Crystal record: V2SnSb (Pmmm)

This crystal was derived from VSn (P6/mmm; itself a constructed crystal) by making a 1 + 1 superlattice of Sn and Sb (11-20) planes.

The geometry is from r2SCAN (VASP, 500 eV cutoff) under symmetry constraints. Single-point runs followed with r2SCAN-L (VASP). Values from PBEsol (GPAW) and the machine-learned potential SevenNet-l3i5 follow a separate relaxation.

Computing times, on virtual CPUs of a shared Intel Xeon server
Method | k-points | One run
r2SCAN (VASP) | 7×6×3 | not given
r2SCAN (GPAW) | 7×6×3 | 4.9 min on 8 CPUs
PBEsol (GPAW) | 7×6×3 | 2.6 min on 8 CPUs
LAK (VASP) | 7×6×3 | not given
r2SCAN-L (VASP) | 7×6×3 | not given
SevenNet-l3i5 | n/a | under 1 s on 1 CPU
PBEsol+DMFT (w2dynamics) | 8×6×4 | not given
One run is the wall time to compute the 12-atom cell from scratch, at fixed geometry with those k-points, plus any analysis of its bands, orbitals and charges, which differs between methods. DMFT's k-points and times are for primitive cells, which can have fewer atoms, and one run covers its bands and all the iterations of its loop.

r2SCAN-L is an orbital-free form of r2SCAN, which takes the density's Laplacian in place of the kinetic energy density. The density of states is a broadened average over interpolated bands, and can be 20% or more from the value at the Fermi level itself.

Property | r2SCAN | PBEsol | SevenNet-l3i5 | r2SCAN-L
Formation energy (eV/atom) | −0.141 | −0.158 | −0.130 | n/a
Volume per atom (Å³) | 19.50 | 19.04 | 19.65 | n/a
Bulk modulus (GPa) | n/a | n/a | 118 | n/a
Density of states within 0.4 eV of E_F (states/eV per atom) | 0.65 | 0.73 | n/a | 0.72

It has no band gap in r2SCAN, and the states at the Fermi level are mainly V d. Dynamical mean-field theory (PBEsol+DMFT in w2dynamics; U = 4.9 eV and J = 0.64 eV on V d; a static U of 2 eV on Sb p) describes the paramagnet at 600 K. Such results depend on U and J, and some true Mott insulators stay metals. The paramagnet is a Fermi liquid. It has a mass enhancement of 1.4 and no large unscreened d moment.

At 0 K, SevenNet-l3i5 finds no imaginary vibration in a supercell of 48 atoms.

The crystal is orthorhombic (Pmmm). Its primitive cell in POSCAR format:
V2SnSb
1.0
0 4.5522 0
0 0 5.4456
9.4394 0 0
V Sb Sn
6 3 3
Direct
0 0.2471 0.7502
0 0.7529 0.2498
0 0 0.5
0 0.5 0
0 0.2471 0.2498
0 0.7529 0.7502
0 0 0
0.5 0 0.6684
0.5 0 0.3316
0 0.5 0.5
0.5 0.5 0.1653
0.5 0.5 0.8347